Relaxed surfaces of Si19Hf18 (P-4m2)

Miller indices refer to the conventional cell with roughly a = 3.7 Å, c = 45.7 Å. A slab's termination, or an adsorbate's site, needn't be the most stable one. Unless it was free, the lattice is the bulk crystal's, which may come from another functional.

A (001) slab (18 Hf and 19 Si atoms), relaxed in r2SCAN with the first 30 atoms held:
37
Lattice="3.7104 0 0 0 3.7104 0 0 0 59.1333" pbc="T T F"
Hf 0 1.855 11.736
Si 1.855 0 12.408
Si 1.855 1.855 13.952
Hf 0 0 14.605
Hf 1.855 1.855 16.641
Si 0 0 17.299
Si 0 1.855 18.846
Hf 1.855 0 19.505
Hf 0 1.855 21.54
Si 1.855 0 22.197
Si 1.855 1.855 23.744
Hf 0 0 24.402
Hf 1.855 1.855 26.439
Si 0 0 27.097
Si 0 1.855 28.644
Hf 1.855 0 29.302
Hf 0 1.855 31.34
Si 1.855 0 31.998
Si 0 0 33.545
Hf 1.855 1.855 34.203
Hf 0 0 36.24
Si 1.855 1.855 36.898
Si 0 1.855 38.445
Hf 1.855 0 39.102
Hf 0 1.855 41.138
Si 1.855 0 41.796
Si 0 0 43.343
Hf 1.855 1.855 44.001
Hf 0 0 46.037
Si 1.855 1.855 46.69
Si 0 0 7.485
Si 0 1.855 8.981
Hf 1.855 0 9.698
Si 0 1.855 48.277
Hf 1.855 0 48.873
Hf 0 1.855 50.997
Si 1.855 0 51.583

A (113) slab (72 Hf and 76 Si atoms), relaxed in r2SCAN with the first 63 atoms held:
148
Lattice="5.2473 0 0 2.6237 46.3158 0 0 0 27.0074" pbc="T T F"
Hf 2.624 6.556 11.293
Si 3.936 14.26 11.29
Si 3.936 30.718 11.466
Hf 2.624 38.423 11.464
Si 3.936 0.818 11.635
Hf 5.247 8.563 11.639
Hf 6.559 31.365 11.578
Si 5.247 39.066 11.575
Hf 1.312 1.539 11.759
Si 2.624 9.211 11.751
Si 5.247 25.666 11.926
Hf 3.936 33.371 11.924
Hf 2.624 26.315 12.038
Si 6.559 34.02 12.036
Hf 3.936 3.505 12.098
Si 1.312 4.167 12.212
Si 1.312 20.613 12.386
Hf 5.247 28.322 12.384
Hf 3.936 21.262 12.498
Si 2.624 28.971 12.496
Si 2.624 45.424 12.671
Si 5.247 15.562 12.846
Hf 6.559 23.27 12.844
Hf 2.624 16.21 12.958
Si 3.936 23.919 12.956
Si 3.936 40.365 13.13
Hf 6.559 41.027 13.244
Si 3.936 10.513 13.306
Hf 5.247 18.218 13.304
Hf 1.312 11.161 13.418
Si 2.624 18.866 13.416
Si 5.247 35.321 13.591
Hf 3.936 42.993 13.583
Hf 2.624 35.97 13.703
Si 6.559 43.714 13.707
Si 2.624 5.466 13.767
Hf 3.936 13.167 13.764
Hf 5.247 6.11 13.878
Si 1.312 13.814 13.876
Hf 5.247 37.977 14.049
Si 6.559 30.272 14.052
Si 1.312 0.372 14.22
Hf 2.624 8.117 14.225
Hf 3.936 30.919 14.163
Si 2.624 38.62 14.16
Hf 3.936 1.094 14.345
Si 5.247 8.765 14.336
Si 2.624 25.22 14.512
Hf 6.559 32.925 14.509
Hf 5.247 25.869 14.623
Si 3.936 33.574 14.621
Hf 1.312 3.059 14.684
Si 3.936 3.722 14.798
Si 3.936 20.167 14.971
Hf 2.624 27.876 14.97
Hf 1.312 20.816 15.083
Si 5.247 28.525 15.082
Si 5.247 44.978 15.257
Si 2.624 15.116 15.431
Hf 3.936 22.824 15.43
Hf 5.247 15.764 15.543
Si 6.559 23.473 15.542
Si 6.559 39.919 15.715
Si 5.236 -0.001 7.494
Si 3.928 41.36 7.83
Hf 6.505 41.959 8.25
Si 5.279 36.288 8.286
Si 6.456 44.633 8.441
Hf 3.82 43.981 8.495
Hf 2.6 36.871 8.673
Si 2.586 39.538 8.705
Si 6.593 31.236 8.754
Si 1.4 1.281 8.929
Hf 5.212 38.941 8.925
Hf 3.916 31.821 9.114
Hf 4.037 1.875 9.206
Si 2.658 26.187 9.215
Si 3.918 34.49 9.188
Hf 6.539 33.885 9.388
Si 3.922 4.571 9.471
Hf 1.346 3.864 9.641
Hf 5.225 26.77 9.576
Si 3.888 21.121 9.682
Si 5.227 29.439 9.651
Hf 2.599 28.839 9.85
Hf 1.311 21.714 10.038
Si 6.544 24.386 10.094
Si 5.229 45.861 10.129
Si 2.587 16.033 10.158
Hf 3.913 23.778 10.311
Hf 5.256 16.637 10.5
Si 1.272 10.981 10.611
Si 5.26 19.312 10.557
Si 6.597 40.77 10.566
Hf 3.955 41.47 10.649
Hf 2.637 18.711 10.767
Si 5.258 5.988 10.899
Hf 3.938 11.592 10.962
Si 2.658 35.74 11.027
Hf 6.551 43.42 11.007
Hf 5.261 36.407 11.097
Si 3.922 44.152 11.144
Hf 1.321 13.641 11.255
Hf 3.969 40.57 15.739
Si 1.316 10.073 15.88
Hf 2.636 17.778 15.905
Hf 3.943 10.717 16.02
Si 5.282 18.449 15.983
Hf 6.653 42.606 16.051
Hf 5.266 35.478 16.235
Si 5.288 4.982 16.318
Hf 1.336 12.73 16.374
Si 3.982 13.405 16.446
Si 2.641 34.874 16.444
Si 4.008 43.217 16.41
Hf 2.644 5.657 16.455
Hf 2.637 37.551 16.511
Hf 6.584 30.411 16.697
Hf 1.207 0.574 16.803
Hf 5.279 7.661 16.804
Si 5.217 38.158 16.85
Si 2.675 8.353 16.897
Si 3.957 29.807 16.9
Si 6.479 46.236 16.923
Hf 3.955 32.479 16.972
Hf 3.88 2.64 17.207
Hf 2.646 25.356 17.163
Si 6.525 33.067 17.331
Si 5.268 24.758 17.367
Hf 5.27 27.422 17.429
Si 1.262 3.119 17.631
Hf 3.93 20.308 17.616
Si 1.314 19.704 17.836
Si 2.591 28.008 17.792
Hf 1.321 22.37 17.889
Hf 2.623 15.256 18.079
Si 3.897 22.958 18.248
Si 5.25 14.657 18.283
Hf 5.244 17.327 18.34
Hf 1.316 10.209 18.535
Si 3.938 9.602 18.729
Si 2.677 17.905 18.719
Hf 3.94 12.273 18.8
Hf 5.241 5.241 18.914
Si 2.671 4.528 19.045
Hf 2.636 7.192 19.238
Si 1.371 12.855 19.183
Si 5.32 7.809 19.626

A (111) slab (72 Hf and 76 Si atoms), relaxed in r2SCAN:
148
Lattice="5.2473 0 0 2.6237 45.7174 0 0 0 25.3042" pbc="T T F"
Si 1.361 1.512 7.455
Si 5.312 26.023 7.502
Si 3.943 4.802 7.623
Si 2.685 29.332 7.685
Hf 3.997 2.154 7.797
Hf 2.629 26.675 7.813
Hf 1.396 4.121 7.866
Hf 5.25 28.648 7.919
Si 1.262 11.266 7.956
Si 5.299 35.783 8.022
Si 3.882 14.586 8.131
Si 2.67 39.099 8.196
Hf 3.943 11.924 8.262
Hf 2.617 36.439 8.329
Hf 1.316 13.899 8.367
Hf 5.233 38.416 8.429
Si 1.268 21.08 8.48
Si 3.933 24.355 8.571
Si 5.25 45.618 8.688
Hf 3.946 21.699 8.804
Si 5.292 6.376 8.868
Hf 6.55 23.782 8.851
Si 6.553 30.88 8.937
Si 2.645 9.589 9.035
Si 3.922 34.106 9.103
Hf 2.665 6.87 9.199
Hf 5.27 9.056 9.305
Hf 3.929 31.386 9.262
Si 5.258 16.141 9.379
Hf 6.546 33.563 9.371
Si 6.523 40.656 9.434
Si 2.632 19.367 9.528
Hf 2.635 16.645 9.707
Si 3.806 43.893 9.676
Hf 5.26 18.837 9.813
Hf 3.902 41.185 9.786
Hf 6.429 43.284 9.948
Hf 1.293 2.035 10.211
Si 3.877 1.257 10.265
Hf 3.918 4.023 10.349
Si 2.659 25.817 10.292
Hf 5.26 26.504 10.291
Si 1.282 4.716 10.414
Hf 2.645 28.537 10.401
Si 5.291 29.218 10.473
Si 3.897 11.075 10.74
Hf 1.294 11.759 10.74
Hf 3.918 13.795 10.845
Si 2.663 35.587 10.805
Hf 5.263 36.272 10.805
Si 1.272 14.475 10.919
Hf 2.643 38.302 10.91
Si 5.287 38.986 10.985
Hf 1.287 21.523 11.249
Si 3.893 20.85 11.267
Si 2.692 45.361 11.268
Hf 3.938 23.564 11.387
Si 6.55 24.218 11.472
Hf 5.247 6.808 11.734
Si 2.626 6.164 11.76
Hf 2.625 8.84 11.844
Si 3.933 30.663 11.82
Hf 6.563 31.32 11.802
Si 5.254 9.487 11.924
Hf 3.936 33.348 11.904
Si 6.554 34 11.991
Hf 5.246 16.58 12.247
Si 2.629 15.925 12.262
Hf 2.617 18.615 12.349
Si 3.918 40.427 12.324
Hf 6.549 41.125 12.328
Si 5.248 19.254 12.442
Hf 3.915 43.088 12.397
Si 6.542 43.874 12.543
Si 1.294 1.091 12.762
Hf 3.915 1.876 12.907
Si 5.248 25.711 12.862
Hf 1.301 3.84 12.977
Si 3.918 4.538 12.98
Hf 2.617 26.35 12.955
Si 2.629 29.04 13.042
Hf 5.246 28.385 13.057
Si 1.307 10.965 13.313
Hf 3.936 11.617 13.4
Si 5.254 35.478 13.38
Hf 1.316 13.644 13.502
Si 3.933 14.301 13.485
Hf 2.625 36.125 13.46
Si 2.626 38.801 13.544
Hf 5.247 38.156 13.571
Si 1.303 20.746 13.832
Hf 3.938 21.4 13.917
Si 3.893 24.114 14.037
Si 5.316 45.321 14.036
Hf 6.535 23.442 14.055
Si 5.287 5.979 14.319
Hf 2.643 6.663 14.394
Si 6.52 30.49 14.385
Hf 5.263 8.692 14.499
Si 2.663 9.378 14.499
Hf 3.918 31.169 14.46
Hf 6.542 33.206 14.564
Si 3.897 33.89 14.564
Si 5.291 15.747 14.831
Hf 2.645 16.427 14.903
Si 6.529 40.249 14.89
Hf 5.26 18.461 15.014
Si 2.659 19.148 15.012
Hf 3.918 40.942 14.956
Si 3.877 43.708 15.039
Hf 6.541 42.93 15.093
Hf 1.182 1.681 15.356
Hf 3.902 3.78 15.518
Hf 5.26 26.128 15.491
Si 3.806 1.071 15.629
Hf 2.635 28.32 15.597
Si 2.632 25.598 15.776
Si 1.275 4.309 15.871
Hf 1.299 11.401 15.933
Si 5.258 28.823 15.925
Hf 3.929 13.578 16.042
Hf 5.27 35.908 15.999
Hf 2.665 38.095 16.105
Si 3.922 10.859 16.201
Si 2.645 35.376 16.269
Si 1.305 14.084 16.367
Si 5.292 38.589 16.436
Hf 1.302 21.182 16.453
Hf 3.946 23.265 16.5
Si 2.626 45.064 16.616
Si 3.933 20.609 16.733
Si 6.515 23.884 16.824
Hf 5.233 6.549 16.875
Hf 6.564 31.066 16.937
Hf 2.617 8.525 16.975
Hf 3.943 33.04 17.042
Si 2.67 5.866 17.109
Si 3.882 30.379 17.174
Si 5.299 9.182 17.282
Si 6.509 33.699 17.348
Hf 5.25 16.316 17.385
Hf 6.643 40.843 17.438
Hf 2.629 18.29 17.491
Hf 3.997 42.811 17.507
Si 2.685 15.633 17.62
Si 3.943 40.163 17.681
Si 5.312 18.941 17.802
Si 6.609 43.452 17.85

A (001) slab (36 Hf and 38 Si atoms), relaxed in r2SCAN with the first 64 atoms held:
74
Lattice="3.7104 0 0 0 7.4209 0 0 0 60.6421" pbc="T T F"
Hf 1.855 0 11.736
Hf 1.855 3.71 11.736
Si 0 1.855 12.408
Si 0 5.566 12.408
Si 1.855 1.855 13.952
Si 1.855 5.566 13.952
Hf 0 0 14.605
Hf 0 3.71 14.605
Hf 1.855 1.855 16.641
Hf 1.855 5.566 16.641
Si 0 0 17.299
Si 0 3.71 17.299
Si 1.855 0 18.846
Si 1.855 3.71 18.846
Hf 0 1.855 19.505
Hf 0 5.566 19.505
Hf 1.855 0 21.54
Hf 1.855 3.71 21.54
Si 0 1.855 22.197
Si 0 5.566 22.197
Si 1.855 1.855 23.744
Si 1.855 5.566 23.744
Hf 0 0 24.402
Hf 0 3.71 24.402
Hf 1.855 1.855 26.439
Hf 1.855 5.566 26.439
Si 0 0 27.097
Si 0 3.71 27.097
Si 1.855 0 28.644
Si 1.855 3.71 28.644
Hf 0 1.855 29.302
Hf 0 5.566 29.302
Hf 1.855 0 31.34
Hf 1.855 3.71 31.34
Si 0 1.855 31.998
Si 0 5.566 31.998
Si 0 0 33.545
Si 0 3.71 33.545
Hf 1.855 1.855 34.203
Hf 1.855 5.566 34.203
Hf 0 0 36.24
Hf 0 3.71 36.24
Si 1.855 1.855 36.898
Si 1.855 5.566 36.898
Si 1.855 0 38.445
Si 1.855 3.71 38.445
Hf 0 1.855 39.102
Hf 0 5.566 39.102
Hf 1.855 0 41.138
Hf 1.855 3.71 41.138
Si 0 1.855 41.796
Si 0 5.566 41.796
Si 0 0 43.343
Si 0 3.71 43.343
Hf 1.855 1.855 44.001
Hf 1.855 5.566 44.001
Hf 0 0 46.037
Hf 0 3.71 46.037
Si 1.855 1.855 46.69
Si 1.855 5.566 46.69
Si 1.855 0 48.234
Si 1.855 3.71 48.234
Hf 0 1.855 48.906
Hf 0 5.566 48.906
Si 0 0 7.555
Si 1.855 0 8.991
Si 1.855 3.71 9.023
Hf 0 1.912 9.673
Hf 0 5.509 9.673
Hf 1.855 3.71 50.949
Hf 1.855 0 50.953
Si 0 1.847 51.653
Si 0 5.574 51.653
Si 0 3.71 53.11

A (112) slab (72 Hf and 76 Si atoms), relaxed in r2SCAN with the first 59 atoms held:
148
Lattice="5.2473 0 0 0 45.9427 0 0 0 25.4331" pbc="T T F"
Hf 2.624 8.482 10.782
Si 3.936 20.556 10.85
Hf 1.312 42.967 10.786
Si 0 9.136 10.857
Hf 1.312 21.21 10.925
Si 3.936 43.695 10.869
Si 1.312 0.75 11.214
Hf 3.936 23.234 11.158
Si 1.312 23.889 11.233
Si 2.624 35.308 11.226
Hf 3.936 1.477 11.297
Hf 0 35.962 11.301
Hf 1.312 3.459 11.525
Hf 2.624 37.985 11.533
Si 3.936 4.126 11.602
Si 2.624 15.538 11.594
Si 0 38.634 11.608
Hf 0 16.192 11.669
Hf 2.624 18.216 11.901
Si 0 18.869 11.977
Si 3.936 30.293 11.969
Hf 1.312 30.946 12.044
Si 1.312 10.523 12.337
Hf 3.936 32.968 12.277
Si 2.624 45.044 12.345
Hf 3.936 11.177 12.413
Si 1.312 33.622 12.352
Hf 1.312 13.199 12.645
Si 3.936 13.851 12.72
Si 0 25.275 12.713
Hf 2.624 25.929 12.788
Hf 0 27.953 13.021
Si 0 5.511 13.082
Si 2.624 28.607 13.096
Si 3.936 40.018 13.087
Hf 2.624 6.159 13.156
Hf 1.312 40.686 13.164
Hf 0 8.183 13.389
Hf 3.936 42.668 13.392
Si 2.624 8.836 13.464
Si 1.312 20.256 13.456
Hf 3.936 20.91 13.532
Si 1.312 43.395 13.476
Si 3.936 0.45 13.82
Hf 1.312 22.935 13.764
Si 3.936 23.589 13.84
Si 0 35.009 13.832
Hf 1.312 1.177 13.904
Hf 2.624 35.662 13.907
Hf 3.936 3.159 14.132
Hf 0 37.686 14.14
Si 1.312 3.827 14.209
Si 0 15.238 14.2
Si 2.624 38.334 14.214
Hf 2.624 15.892 14.275
Hf 0 17.916 14.508
Si 2.624 18.57 14.583
Si 1.312 29.994 14.576
Hf 3.936 30.646 14.651
Si 0.074 25.923 7.38
Si 5.214 6.117 7.745
Hf 2.639 26.56 7.724
Si 2.687 29.226 7.764
Si 3.929 40.696 7.751
Hf 0.006 28.526 7.95
Hf 2.645 6.761 8.08
Si 2.587 9.431 8.117
Si 1.279 20.917 8.118
Hf 1.238 41.333 8.119
Si 1.237 43.997 8.106
Hf 0.02 8.73 8.295
Hf 3.836 43.305 8.298
Hf 3.953 21.525 8.446
Si 3.942 24.19 8.361
Si 4.002 1.127 8.454
Si 0.013 35.669 8.489
Hf 1.312 23.599 8.602
Si 1.369 4.375 8.715
Si 2.571 38.943 8.74
Hf 1.411 1.706 8.798
Hf 2.582 36.278 8.822
Si 5.226 15.89 8.861
Hf 3.999 3.794 8.982
Hf 5.2 38.353 8.973
Si 2.648 19.17 9.099
Si 1.304 30.695 9.127
Hf 2.657 16.499 9.191
Hf 0.027 18.579 9.337
Si 3.964 10.903 9.489
Hf 3.925 31.186 9.471
Si 3.903 33.915 9.481
Si 5.227 45.372 9.592
Hf 1.274 33.355 9.711
Hf 1.344 11.401 9.829
Si 1.344 14.133 9.845
Hf 3.972 13.575 10.079
Si 2.667 25.549 10.134
Hf 0.022 26.24 10.191
Hf 2.651 28.262 10.423
Si 2.595 5.778 10.499
Si 0.049 28.945 10.525
Si 1.34 40.292 10.513
Hf 5.239 6.448 10.55
Hf 3.948 40.987 10.561
Si 3.982 10.181 14.91
Hf 1.29 32.677 14.89
Si 3.893 33.357 14.935
Si 5.226 44.722 14.945
Hf 1.337 10.867 15.01
Hf 3.968 12.888 15.248
Si 1.364 13.581 15.298
Hf 0.032 25.55 15.361
Si 2.649 24.997 15.596
Hf 2.654 27.725 15.6
Hf 5.196 5.763 15.725
Hf 3.991 40.332 15.708
Si 0.026 28.22 15.94
Si 2.574 5.211 15.968
Hf 2.602 7.938 15.962
Si 1.366 39.758 15.992
Hf 1.43 42.462 15.959
Hf 1.295 20.546 16.091
Hf 3.951 22.622 16.239
Si 4.036 43.027 16.183
Si 5.229 8.429 16.309
Si 3.927 19.95 16.343
Si 1.221 0.121 16.544
Hf 3.834 0.782 16.45
Hf 0.014 35.312 16.466
Hf 1.248 2.807 16.585
Si 1.278 23.236 16.567
Hf 2.659 37.391 16.627
Si 2.636 34.723 16.698
Hf 5.246 15.525 16.832
Si 3.918 3.442 16.948
Si 5.228 37.997 16.946
Hf 2.614 17.602 16.991
Si 2.624 14.936 17.058
Hf 1.324 30.389 17.14
Si 0.046 18.205 17.318
Si 3.892 29.683 17.312
Hf 3.934 32.353 17.35
Hf 3.936 10.603 17.486
Si 2.65 44.428 17.545
Si 1.368 9.897 17.666
Hf 1.326 12.564 17.707
Si 1.253 32.994 17.699
Si 4.008 13.206 18.056

A (112) slab (72 Hf and 76 Si atoms), relaxed in r2SCAN with the first 65 atoms held:
148
Lattice="5.2473 0 0 0 45.9427 0 0 0 27.6643" pbc="T T F"
Si 3.936 1.049 11.582
Si 3.936 24.188 11.601
Si 0 35.608 11.594
Hf 1.312 1.777 11.666
Hf 2.624 36.262 11.669
Hf 3.936 3.758 11.894
Hf 0 38.285 11.902
Si 1.312 4.426 11.97
Si 0 15.838 11.962
Hf 2.624 16.492 12.037
Si 2.624 38.934 11.976
Hf 0 18.515 12.27
Si 2.624 19.169 12.345
Si 1.312 30.593 12.338
Hf 3.936 31.245 12.413
Hf 1.312 33.268 12.645
Si 3.936 10.823 12.706
Si 3.936 33.921 12.72
Si 0 45.343 12.713
Hf 1.312 11.477 12.781
Hf 3.936 13.499 13.013
Si 1.312 14.151 13.088
Si 2.624 25.575 13.081
Hf 0 26.229 13.156
Si 2.624 5.81 13.45
Hf 2.624 28.253 13.389
Hf 0 6.459 13.524
Si 0 28.906 13.464
Si 1.312 40.318 13.456
Hf 3.936 40.986 13.532
Hf 2.624 8.482 13.757
Si 0 9.136 13.832
Si 3.936 20.556 13.825
Hf 1.312 42.967 13.76
Si 3.936 43.695 13.844
Hf 1.312 21.21 13.9
Hf 3.936 23.234 14.133
Si 1.312 0.75 14.189
Si 1.312 23.889 14.208
Si 2.624 35.308 14.2
Hf 3.936 1.477 14.272
Hf 0 35.962 14.275
Hf 1.312 3.459 14.5
Hf 2.624 37.985 14.508
Si 3.936 4.126 14.577
Si 2.624 15.538 14.568
Hf 0 16.192 14.643
Si 0 38.634 14.583
Hf 2.624 18.216 14.876
Si 3.936 30.293 14.944
Si 0 18.869 14.951
Hf 1.312 30.946 15.019
Si 1.312 10.523 15.312
Hf 3.936 32.968 15.252
Si 1.312 33.622 15.327
Si 2.624 45.044 15.319
Hf 3.936 11.177 15.387
Hf 1.312 13.199 15.62
Si 3.936 13.851 15.695
Si 0 25.275 15.688
Hf 2.624 25.929 15.763
Hf 0 27.953 15.996
Si 0 5.511 16.056
Si 2.624 28.607 16.071
Si 3.936 40.018 16.062
Si 0.023 0.005 7.504
Si 2.571 6.418 8.116
Si 1.312 41.015 8.11
Hf 0.003 7.059 8.451
Si 5.175 9.73 8.493
Hf 3.889 41.643 8.495
Si 3.846 44.328 8.532
Hf 1.211 43.667 8.625
Hf 2.61 9.026 8.682
Si 1.406 1.401 8.871
Si 2.647 35.977 8.857
Hf 4.046 1.962 9.095
Si 3.975 4.666 9.072
Si 5.211 39.25 9.087
Hf 5.216 36.587 9.188
Hf 2.589 38.666 9.338
Hf 1.349 4.093 9.351
Si 3.967 30.95 9.603
Si 1.312 11.196 9.854
Hf 1.289 31.559 9.928
Si 1.284 34.233 9.854
Hf 3.905 33.637 10.084
Si 2.6 45.658 10.129
Hf 3.933 11.726 10.216
Si 3.891 14.467 10.374
Si 0.031 25.893 10.374
Hf 1.313 13.784 10.532
Si 2.604 29.197 10.593
Hf 2.61 26.518 10.675
Hf 5.227 28.605 10.834
Si 5.201 6.067 10.862
Hf 2.598 6.753 10.924
Si 3.977 40.581 10.873
Hf 1.337 41.288 10.92
Si 1.258 20.877 11.107
Hf 5.219 8.779 11.152
Hf 3.935 43.253 11.164
Si 2.574 9.462 11.258
Si 1.311 44.003 11.263
Hf 3.927 21.505 11.426
Hf 1.292 23.563 11.603
Hf 1.346 40.669 16.049
Hf 2.602 6.093 16.072
Hf 4.027 42.713 16.244
Hf 5.222 8.25 16.327
Si 1.31 20.269 16.421
Hf 3.938 20.915 16.525
Si 1.381 43.349 16.572
Si 2.602 8.744 16.694
Hf 1.229 1.151 16.753
Hf 1.279 22.952 16.765
Si 3.886 23.626 16.795
Hf 2.64 35.614 16.831
Si 3.869 0.449 16.919
Hf 3.88 3.126 16.951
Hf 0.012 37.7 16.99
Si 0.056 15.205 17.143
Si 0.015 35.024 17.074
Hf 2.659 15.894 17.248
Si 1.317 3.782 17.29
Si 2.593 38.324 17.293
Hf 0.022 17.916 17.477
Si 2.667 18.611 17.534
Hf 3.956 30.583 17.578
Hf 1.328 32.664 17.736
Si 1.329 29.994 17.811
Hf 1.295 10.897 17.877
Si 3.973 10.228 18.05
Si 3.899 33.27 18.061
Hf 3.94 12.953 18.186
Hf 0.01 25.57 18.325
Si 1.317 13.48 18.54
Hf 2.639 27.648 18.479
Si 2.63 24.987 18.573
Si 5.209 28.252 18.806
Hf 1.311 20.558 19.06
Hf 3.94 22.637 19.206
Si 3.94 19.972 19.307
Si 1.263 23.237 19.558
Hf 0.023 15.637 19.719
Si 2.704 14.938 19.906
Hf 2.643 17.601 19.945
Si 0.078 18.237 20.287

A (112) slab (72 Hf and 76 Si atoms), relaxed in r2SCAN:
148
Lattice="5.2473 0 0 0 45.9427 0 0 0 25.1933" pbc="T T F"
Si 3.998 1.121 7.5
Si 3.903 24.234 7.471
Si 0.069 35.623 7.463
Hf 1.251 23.508 7.729
Si 1.333 4.4 7.845
Si 5.172 15.877 7.832
Hf 2.635 36.26 7.812
Si 2.685 38.917 7.825
Hf 1.386 1.744 7.877
Hf 4.033 3.707 8.048
Hf 0 38.224 8.018
Hf 2.606 16.519 8.181
Si 2.56 19.186 8.196
Si 1.351 30.639 8.167
Hf 5.238 18.48 8.394
Si 3.906 10.877 8.53
Hf 3.918 31.238 8.525
Si 3.933 33.904 8.465
Si 0.015 45.387 8.647
Hf 1.312 33.31 8.692
Si 1.315 14.15 8.821
Si 2.594 25.691 8.789
Hf 1.337 11.482 8.882
Hf 3.938 13.556 9.054
Hf 5.225 26.144 9.146
Si 5.231 28.879 9.133
Si 1.288 40.399 9.146
Si 2.679 5.908 9.172
Hf 2.604 28.342 9.397
Hf 0.053 6.384 9.528
Si 0.03 9.116 9.5
Hf 3.915 40.907 9.525
Si 3.931 20.585 9.593
Si 3.821 43.615 9.554
Hf 2.659 8.569 9.754
Hf 1.197 42.991 9.795
Hf 1.298 21.175 9.905
Hf 3.952 23.265 10.076
Si 1.343 23.88 10.243
Si 2.677 35.261 10.241
Si 1.268 0.713 10.292
Hf 3.931 1.493 10.279
Hf 0.033 35.949 10.27
Hf 1.306 3.47 10.521
Hf 2.655 37.968 10.491
Si 3.918 4.161 10.624
Si 2.572 15.502 10.603
Hf 5.212 16.187 10.636
Si 0.052 38.645 10.603
Hf 2.59 18.206 10.871
Si 3.969 30.255 10.943
Si 5.19 18.878 10.986
Hf 1.322 30.93 10.963
Hf 3.947 32.952 11.217
Si 2.699 44.99 11.218
Si 1.287 10.493 11.298
Hf 3.932 11.168 11.325
Si 1.318 33.599 11.334
Hf 1.303 13.193 11.573
Si 3.931 13.839 11.697
Si 5.238 25.28 11.655
Hf 2.614 25.93 11.675
Hf 5.242 27.96 11.903
Si 0.016 5.53 12.045
Si 2.612 28.601 12.037
Si 3.93 40.009 12.018
Hf 2.636 6.177 12.056
Hf 1.313 40.703 12.059
Hf 3.928 42.662 12.231
Hf 0.014 8.199 12.266
Si 2.64 8.842 12.4
Si 1.3 20.271 12.406
Si 1.308 43.435 12.418
Hf 3.915 20.902 12.455
Hf 1.291 22.944 12.739
Si 3.932 0.41 12.775
Si 3.923 23.574 12.787
Si 0.016 35.003 12.794
Hf 2.638 35.646 12.927
Hf 1.305 1.183 12.963
Hf 3.937 3.142 13.134
Hf 0.013 37.668 13.138
Si 2.64 38.315 13.149
Si 1.306 3.836 13.175
Si 5.236 15.244 13.156
Hf 2.618 15.885 13.291
Hf 5.238 17.915 13.519
Si 2.614 18.566 13.538
Si 1.307 30.006 13.496
Hf 3.927 30.653 13.62
Si 3.942 10.246 13.859
Hf 1.308 32.677 13.869
Si 3.911 33.352 13.896
Hf 1.323 10.893 13.976
Si 0.075 44.798 13.975
Hf 3.945 12.915 14.23
Si 2.566 24.967 14.208
Si 1.346 13.59 14.251
Hf 5.214 25.639 14.322
Si 2.676 5.2 14.59
Hf 2.588 27.659 14.557
Si 5.196 28.343 14.59
Si 1.294 39.685 14.569
Hf 0.032 5.877 14.702
Hf 3.929 40.375 14.672
Hf 2.656 7.897 14.923
Hf 1.307 42.352 14.914
Si 3.891 43.132 14.901
Si 0.054 8.584 14.952
Si 3.967 19.965 14.95
Hf 1.328 20.58 15.117
Hf 3.922 22.67 15.289
Hf 3.82 0.854 15.398
Hf 0.035 35.276 15.439
Si 1.198 0.23 15.639
Si 1.307 23.26 15.601
Hf 1.291 2.938 15.668
Si 2.654 34.729 15.693
Hf 2.676 37.462 15.665
Hf 5.228 15.503 15.796
Si 3.911 3.446 16.047
Hf 2.601 17.702 16.047
Si 0.055 37.937 16.022
Si 2.607 14.966 16.06
Hf 1.315 30.289 16.139
Hf 3.961 32.363 16.311
Si 5.218 18.154 16.404
Si 3.939 29.695 16.372
Hf 3.936 10.535 16.501
Si 2.638 44.401 16.546
Si 1.31 9.941 16.729
Hf 1.294 12.607 16.669
Si 1.283 32.968 16.663
Hf 2.614 25.365 16.8
Si 3.975 13.206 17.027
Si 5.184 24.659 16.997
Hf 5.23 27.326 17.012
Hf 1.409 40.138 17.145
Hf 2.624 5.622 17.175
Si 3.957 39.446 17.348
Hf 4.01 42.102 17.316
Si 0.061 4.928 17.369
Hf 0.011 7.585 17.381
Si 2.549 27.968 17.361
Hf 3.874 20.337 17.464
Si 2.693 8.222 17.73
Si 1.279 19.611 17.723
Si 1.374 42.724 17.693

A (001) slab (36 Hf and 38 Si atoms), relaxed in r2SCAN:
74
Lattice="5.2473 0 0 0 5.2473 0 0 0 60.6421" pbc="T T F"
Si 0 0 7.553
Si 1.295 1.295 9.018
Si 3.952 3.952 9.018
Hf 3.919 1.329 9.652
Hf 1.329 3.919 9.652
Hf 1.309 1.309 11.756
Hf 3.938 3.938 11.756
Si 3.938 1.31 12.361
Si 1.31 3.938 12.361
Si 2.624 0 13.948
Si 0 2.624 13.948
Hf 0 0 14.612
Hf 2.624 2.624 14.585
Hf 2.624 0 16.643
Hf 0 2.624 16.643
Si 0 0 17.299
Si 2.624 2.624 17.29
Si 1.313 1.313 18.844
Si 3.934 3.934 18.844
Hf 3.936 1.311 19.505
Hf 1.311 3.936 19.505
Hf 1.311 1.311 21.541
Hf 3.936 3.936 21.541
Si 3.935 1.312 22.196
Si 1.312 3.935 22.196
Si 2.624 0 23.742
Si 0 2.624 23.742
Hf 0 0 24.403
Hf 2.624 2.624 24.402
Hf 2.624 0 26.439
Hf 0 2.624 26.439
Si 0 0 27.098
Si 2.624 2.624 27.097
Si 1.312 1.312 28.643
Si 3.935 3.935 28.643
Hf 3.935 1.312 29.302
Hf 1.312 3.935 29.302
Hf 1.312 1.312 31.34
Hf 3.936 3.936 31.34
Si 3.936 1.312 31.999
Si 1.312 3.936 31.999
Si 0 0 33.545
Si 2.624 2.624 33.544
Hf 2.624 0 34.203
Hf 0 2.624 34.203
Hf 0 0 36.24
Hf 2.624 2.624 36.239
Si 2.624 0 36.9
Si 0 2.624 36.9
Si 1.312 1.312 38.446
Si 3.936 3.936 38.446
Hf 3.935 1.312 39.101
Hf 1.312 3.935 39.101
Hf 1.313 1.313 41.138
Hf 3.935 3.935 41.138
Si 3.937 1.31 41.799
Si 1.31 3.937 41.799
Si 2.624 2.624 43.343
Si 0 0 43.352
Hf 2.624 0 43.999
Hf 0 2.624 43.999
Hf 2.624 2.624 46.03
Hf 0 0 46.057
Si 2.624 0 46.694
Si 0 2.624 46.694
Si 1.314 1.314 48.281
Si 3.933 3.933 48.281
Hf 3.933 1.315 48.886
Hf 1.315 3.933 48.886
Hf 1.295 1.295 50.99
Hf 3.952 3.952 50.99
Si 3.919 1.328 51.624
Si 1.328 3.919 51.624
Si 2.624 2.624 53.089
